Relaxed surfaces of Sc3AlO6 (Ia-3)

Miller indices refer to the conventional cell with roughly a = 9.6 Å. A slab's termination, or an adsorbate's site, needn't be the most stable one. Unless it was free, the lattice is the bulk crystal's, which may come from another functional.

A (111) slab (12 Al, 72 O and 36 Sc atoms), relaxed in RPBE:
120
Lattice="13.7934 0 0 6.8967 11.9454 0 0 0 22.5118" pbc="T T F"
O 13.8 1.772 7.49
O 8.428 11.054 7.49
O 19.152 11.065 7.49
O 3.483 1.813 7.796
O 10.482 2.11 7.796
O 6.725 8.022 7.796
O 6.65 1.964 7.867
O 8.767 4.777 7.867
O 5.272 5.204 7.867
O 11.688 4.818 8.035
O 17.57 7.713 8.035
O 12.122 11.36 8.035
Sc 8.599 2.72 8.217
Sc 4.953 3.139 8.217
Sc 7.138 6.086 8.217
Al 0 0 8.254
Sc 10.736 0.14 8.37
Sc 1.65 2.578 8.37
Sc 8.304 9.228 8.37
Sc 12.292 2.835 8.5
Sc 18.986 9.228 8.5
Sc 10.102 11.828 8.5
Al 6.752 0.235 8.611
Al 10.214 5.73 8.611
Al 3.724 5.981 8.611
Sc 13.383 5.801 8.777
O 15.227 6.709 8.836
O 11.99 7.35 8.836
Sc 15.871 8.689 8.777
Sc 12.126 9.4 8.777
O 14.163 9.832 8.836
O 8.588 0.592 8.907
O 3.115 4.213 8.907
O 8.987 7.141 8.907
O 14.064 3.844 9.301
O 10.09 9.789 9.301
O 17.225 10.258 9.301
O 1.52 0.859 9.472
O 12.289 0.887 9.472
O 6.881 10.199 9.472
O 5.408 3.083 10.248
O 8.42 3.142 10.248
O 6.862 5.72 10.248
O 6.553 0.133 10.474
O 10.402 5.608 10.474
O 3.736 6.204 10.474
O 11.997 3.331 10.807
O 13.424 5.892 10.812
O 15.772 8.68 10.812
O 18.703 8.724 10.807
O 12.184 9.319 10.812
O 10.68 11.836 10.807
Sc 8.35 1.114 10.999
Sc 3.687 4.157 10.999
Sc 15.438 6.585 11.038
Sc 8.654 6.674 10.999
Sc 11.777 7.228 11.038
Sc 14.164 10.077 11.038
Al 6.897 3.982 11.256
Al 13.793 3.982 11.256
Al 10.345 9.955 11.256
Al 17.242 9.955 11.256
Sc 2.016 0.736 11.474
Sc 5.14 1.29 11.512
Sc 12.148 1.378 11.474
Sc 10.107 3.806 11.512
Sc 5.444 6.85 11.512
Sc 6.526 9.832 11.474
O 14.162 2.072 11.699
O 15.59 4.632 11.705
O 10.01 8.073 11.705
O 8.507 10.59 11.699
O 15.78 11.185 11.705
O 18.711 11.229 11.699
O 10.058 1.76 12.038
O 3.392 2.355 12.038
O 7.241 7.83 12.038
O 6.931 2.243 12.264
O 5.374 4.821 12.264
O 8.385 4.881 12.264
O 12.273 7.104 13.04
O 15.298 7.077 13.04
O 13.809 9.71 13.04
O 13.523 4.119 13.211
O 17.258 9.651 13.211
O 10.6 10.12 13.211
O 4.806 0.822 13.605
O 10.678 3.751 13.605
O 5.206 7.372 13.605
O 1.803 0.614 13.676
O 12.36 1.255 13.676
Sc 14.204 2.162 13.735
O 6.527 10.077 13.676
Sc 8.564 10.509 13.735
Sc 18.612 11.22 13.735
Al 10.07 1.983 13.901
Al 3.579 2.233 13.901
Al 7.041 7.729 13.901
Sc 15.294 5.129 14.012
Sc 10.588 8.081 14.012
Sc 15.498 10.681 14.012
Sc 12.144 5.386 14.141
Sc 16.851 7.824 14.141
Sc 12.386 10.681 14.141
Sc 6.655 1.877 14.295
Sc 8.84 4.825 14.295
Sc 5.195 5.243 14.295
Al 13.793 7.964 14.258
O 10.016 0.25 14.477
O 2.105 3.146 14.477
O 8.568 8.549 14.477
O 8.521 2.759 14.645
O 5.026 3.186 14.645
O 7.143 6 14.645
O 17.105 5.853 14.716
O 10.31 6.151 14.716
O 13.965 11.887 14.716
O 13.787 6.192 15.022
O 15.331 8.844 15.022
O 12.262 8.855 15.022

A (111) slab with H added as an adsorbate (12 Al, 1 H, 72 O and 36 Sc atoms), relaxed in RPBE with the first 68 atoms held:
121
Lattice="13.7934 0 0 6.8967 11.9454 0 0 0 22.5118" pbc="T T F"
O 13.8 1.772 6.24
O 8.428 11.054 6.24
O 19.152 11.065 6.24
O 3.483 1.813 6.546
O 10.482 2.11 6.546
O 6.725 8.022 6.546
O 6.65 1.964 6.617
O 8.767 4.777 6.617
O 5.272 5.204 6.617
O 11.688 4.818 6.785
O 17.57 7.713 6.785
O 12.122 11.36 6.785
Al 0 0 7.004
Sc 8.599 2.72 6.967
Sc 4.953 3.139 6.967
Sc 7.138 6.086 6.967
Sc 10.736 0.14 7.12
Sc 1.65 2.578 7.12
Sc 8.304 9.228 7.12
Sc 12.292 2.835 7.25
Sc 18.986 9.228 7.25
Sc 10.102 11.828 7.25
Al 6.752 0.235 7.361
Al 10.214 5.73 7.361
Al 3.724 5.981 7.361
Sc 13.383 5.801 7.527
Sc 15.871 8.689 7.527
Sc 12.126 9.4 7.527
O 15.227 6.709 7.586
O 11.99 7.35 7.586
O 14.163 9.832 7.586
O 8.588 0.592 7.657
O 3.115 4.213 7.657
O 8.987 7.141 7.657
O 14.064 3.844 8.051
O 10.09 9.789 8.051
O 17.225 10.258 8.051
O 1.52 0.859 8.222
O 12.289 0.887 8.222
O 6.881 10.199 8.222
O 5.408 3.083 8.998
O 8.42 3.142 8.998
O 6.862 5.72 8.998
O 6.553 0.133 9.224
O 10.402 5.608 9.224
O 3.736 6.204 9.224
O 11.997 3.331 9.557
O 13.424 5.892 9.562
O 15.772 8.68 9.562
O 18.703 8.724 9.557
O 12.184 9.319 9.562
O 10.68 11.836 9.557
Sc 8.35 1.114 9.749
Sc 3.687 4.157 9.749
Sc 8.654 6.674 9.749
Sc 15.438 6.585 9.788
Sc 11.777 7.228 9.788
Sc 14.164 10.077 9.788
Al 6.897 3.982 10.006
Al 13.793 3.982 10.006
Al 10.345 9.955 10.006
Al 17.242 9.955 10.006
Sc 2.016 0.736 10.224
Sc 12.148 1.378 10.224
Sc 6.526 9.832 10.224
Sc 5.14 1.29 10.262
Sc 10.107 3.806 10.262
Sc 5.444 6.85 10.262
O 18.709 11.234 10.449
O 14.151 2.062 10.471
O 15.587 4.632 10.458
O 10.01 8.065 10.491
O 8.53 10.575 10.463
O 15.776 11.173 10.473
O 10.068 1.756 10.786
O 3.388 2.357 10.807
O 7.241 7.819 10.803
O 6.932 2.267 11.018
O 5.372 4.826 11.016
O 8.389 4.887 11.017
O 15.318 7.082 11.79
O 12.293 7.163 11.806
O 13.801 9.63 11.836
O 13.527 4.122 11.961
O 17.274 9.639 11.957
O 10.608 10.086 12.003
O 10.697 3.781 12.339
O 1.803 0.63 12.436
O 4.802 0.82 12.363
O 5.228 7.368 12.387
O 6.541 10.172 12.423
O 12.262 1.333 12.467
Sc 14.183 2.163 12.504
Sc 8.554 10.531 12.51
Sc 18.6 11.218 12.485
Al 10.182 1.957 12.649
Al 3.559 2.221 12.668
Al 7.052 7.639 12.659
Sc 10.482 8.043 12.67
Sc 15.307 5.112 12.761
Sc 15.509 10.666 12.766
Sc 12.377 10.83 12.808
Sc 12.154 5.404 12.869
Sc 16.9 7.815 12.905
Al 13.904 7.934 12.885
Sc 6.701 1.891 13.037
Sc 8.872 4.785 13.037
Sc 5.196 5.208 13.047
O 10.01 0.218 13.237
O 2.086 3.143 13.246
O 8.537 8.516 13.216
O 8.582 2.737 13.387
O 5.028 3.167 13.399
O 7.155 5.937 13.405
O 17.116 5.837 13.468
O 10.322 6.167 13.479
O 13.978 11.897 13.473
O 13.806 6.2 13.752
O 15.378 8.824 13.784
O 12.339 8.812 13.89
H 12.408 8.694 14.849

A (111) slab with H added as an adsorbate (12 Al, 1 H, 72 O and 36 Sc atoms, net moment 1 μB), relaxed in RPBE with the first 68 atoms held:
121
Lattice="13.7934 0 0 6.8967 11.9454 0 0 0 22.5118" pbc="T T F"
O 13.8 1.772 6.24
O 8.428 11.054 6.24
O 19.152 11.065 6.24
O 3.483 1.813 6.546
O 10.482 2.11 6.546
O 6.725 8.022 6.546
O 6.65 1.964 6.617
O 8.767 4.777 6.617
O 5.272 5.204 6.617
O 11.688 4.818 6.785
O 17.57 7.713 6.785
O 12.122 11.36 6.785
Al 0 0 7.004
Sc 8.599 2.72 6.967
Sc 4.953 3.139 6.967
Sc 7.138 6.086 6.967
Sc 10.736 0.14 7.12
Sc 1.65 2.578 7.12
Sc 8.304 9.228 7.12
Sc 12.292 2.835 7.25
Sc 18.986 9.228 7.25
Sc 10.102 11.828 7.25
Al 6.752 0.235 7.361
Al 10.214 5.73 7.361
Al 3.724 5.981 7.361
Sc 13.383 5.801 7.527
Sc 15.871 8.689 7.527
Sc 12.126 9.4 7.527
O 15.227 6.709 7.586
O 11.99 7.35 7.586
O 14.163 9.832 7.586
O 8.588 0.592 7.657
O 3.115 4.213 7.657
O 8.987 7.141 7.657
O 14.064 3.844 8.051
O 10.09 9.789 8.051
O 17.225 10.258 8.051
O 1.52 0.859 8.222
O 12.289 0.887 8.222
O 6.881 10.199 8.222
O 5.408 3.083 8.998
O 8.42 3.142 8.998
O 6.862 5.72 8.998
O 6.553 0.133 9.224
O 10.402 5.608 9.224
O 3.736 6.204 9.224
O 11.997 3.331 9.557
O 13.424 5.892 9.562
O 15.772 8.68 9.562
O 18.703 8.724 9.557
O 12.184 9.319 9.562
O 10.68 11.836 9.557
Sc 8.35 1.114 9.749
Sc 3.687 4.157 9.749
Sc 8.654 6.674 9.749
Sc 15.438 6.585 9.788
Sc 11.777 7.228 9.788
Sc 14.164 10.077 9.788
Al 6.897 3.982 10.006
Al 13.793 3.982 10.006
Al 10.345 9.955 10.006
Al 17.242 9.955 10.006
Sc 2.016 0.736 10.224
Sc 12.148 1.378 10.224
Sc 6.526 9.832 10.224
Sc 5.14 1.29 10.262
Sc 10.107 3.806 10.262
Sc 5.444 6.85 10.262
O 8.523 10.564 10.446
O 14.152 2.08 10.457
O 15.59 4.635 10.459
O 10.015 8.061 10.494
O 15.797 11.177 10.453
O 18.751 11.236 10.479
O 10.075 1.757 10.783
O 3.393 2.37 10.825
O 7.244 7.836 10.779
O 6.935 2.288 11.017
O 5.371 4.832 11.015
O 8.392 4.895 11.015
O 12.296 7.148 11.795
O 15.331 7.075 11.794
O 13.843 9.593 11.833
O 13.538 4.13 11.967
O 17.28 9.649 11.954
O 10.598 10.102 11.989
O 10.705 3.797 12.324
O 5.202 7.38 12.348
O 1.615 0.55 12.393
O 4.769 0.89 12.433
O 12.261 1.332 12.473
Sc 14.186 2.163 12.497
O 6.516 9.968 12.467
Sc 8.56 10.497 12.49
Sc 18.617 11.196 12.504
Al 10.207 1.961 12.647
Al 7.021 7.794 12.642
Al 3.669 2.357 12.684
Sc 10.516 8.058 12.678
Sc 12.385 10.893 12.731
Sc 15.32 5.12 12.764
Sc 15.511 10.662 12.756
Sc 12.167 5.41 12.872
Sc 16.902 7.816 12.903
Al 13.918 7.949 12.888
Sc 6.742 1.912 13.036
Sc 8.865 4.828 13.034
Sc 5.241 5.282 13.046
O 10.036 0.211 13.229
O 2.121 3.121 13.242
O 8.591 8.528 13.226
O 8.613 2.753 13.392
O 5.111 3.254 13.422
O 7.168 6.042 13.382
O 14.004 11.92 13.441
O 17.126 5.842 13.475
O 10.334 6.173 13.475
O 13.822 6.203 13.754
O 15.4 8.828 13.795
O 12.353 8.804 13.863
H 12.408 8.73 14.828

A (111) slab with H added as an adsorbate (12 Al, 1 H, 72 O and 36 Sc atoms), relaxed in RPBE with the first 68 atoms held:
121
Lattice="13.7934 0 0 6.8967 11.9454 0 0 0 22.5118" pbc="T T F"
O 13.8 1.772 6.24
O 8.428 11.054 6.24
O 19.152 11.065 6.24
O 3.483 1.813 6.546
O 10.482 2.11 6.546
O 6.725 8.022 6.546
O 6.65 1.964 6.617
O 8.767 4.777 6.617
O 5.272 5.204 6.617
O 11.688 4.818 6.785
O 17.57 7.713 6.785
O 12.122 11.36 6.785
Al 0 0 7.004
Sc 8.599 2.72 6.967
Sc 4.953 3.139 6.967
Sc 7.138 6.086 6.967
Sc 10.736 0.14 7.12
Sc 1.65 2.578 7.12
Sc 8.304 9.228 7.12
Sc 12.292 2.835 7.25
Sc 18.986 9.228 7.25
Sc 10.102 11.828 7.25
Al 6.752 0.235 7.361
Al 10.214 5.73 7.361
Al 3.724 5.981 7.361
Sc 13.383 5.801 7.527
Sc 15.871 8.689 7.527
Sc 12.126 9.4 7.527
O 15.227 6.709 7.586
O 11.99 7.35 7.586
O 14.163 9.832 7.586
O 8.588 0.592 7.657
O 3.115 4.213 7.657
O 8.987 7.141 7.657
O 14.064 3.844 8.051
O 10.09 9.789 8.051
O 17.225 10.258 8.051
O 1.52 0.859 8.222
O 12.289 0.887 8.222
O 6.881 10.199 8.222
O 5.408 3.083 8.998
O 8.42 3.142 8.998
O 6.862 5.72 8.998
O 6.553 0.133 9.224
O 10.402 5.608 9.224
O 3.736 6.204 9.224
O 11.997 3.331 9.557
O 13.424 5.892 9.562
O 15.772 8.68 9.562
O 18.703 8.724 9.557
O 12.184 9.319 9.562
O 10.68 11.836 9.557
Sc 8.35 1.114 9.749
Sc 3.687 4.157 9.749
Sc 8.654 6.674 9.749
Sc 15.438 6.585 9.788
Sc 11.777 7.228 9.788
Sc 14.164 10.077 9.788
Al 6.897 3.982 10.006
Al 13.793 3.982 10.006
Al 10.345 9.955 10.006
Al 17.242 9.955 10.006
Sc 2.016 0.736 10.224
Sc 12.148 1.378 10.224
Sc 6.526 9.832 10.224
Sc 5.14 1.29 10.262
Sc 10.107 3.806 10.262
Sc 5.444 6.85 10.262
O 10.002 8.089 10.45
O 14.173 2.091 10.469
O 15.579 4.644 10.502
O 8.49 10.629 10.505
O 15.78 11.183 10.467
O 18.709 11.218 10.469
O 10.056 1.765 10.818
O 3.376 2.362 10.835
O 7.228 7.839 10.798
O 6.93 2.248 11.019
O 5.377 4.809 11.019
O 8.381 4.881 11.018
O 12.243 7.082 11.792
O 15.289 7.11 11.787
O 13.817 9.692 11.804
O 13.535 4.092 12.014
O 17.255 9.648 11.978
O 10.588 10.129 11.973
O 4.863 0.752 12.307
O 12.486 1.157 12.433
O 10.665 3.737 12.393
O 5.152 7.352 12.353
O 1.986 0.734 12.535
Sc 14.158 2.14 12.507
O 6.518 9.962 12.486
Sc 8.583 10.524 12.536
Sc 18.62 11.187 12.508
Al 3.558 2.028 12.649
Al 9.966 2.013 12.675
Sc 15.218 5.25 12.69
Al 6.992 7.831 12.66
Sc 10.58 8.088 12.756
Sc 15.504 10.686 12.769
Sc 12.089 5.372 12.91
Sc 16.865 7.828 12.908
Sc 12.397 10.679 12.89
Sc 6.628 1.864 13.046
Sc 8.795 4.869 13.049
Sc 5.175 5.23 13.024
Al 13.779 8 13.021
O 10.037 0.279 13.225
O 8.586 8.578 13.232
O 8.455 2.795 13.414
O 4.944 3.11 13.409
O 7.102 6.044 13.388
O 2.163 3.145 13.471
O 17.054 5.809 13.482
O 10.285 6.158 13.491
O 13.976 11.882 13.494
O 13.769 6.226 13.757
O 15.336 8.85 13.786
O 12.253 8.855 13.777
H 2.563 3.535 14.267
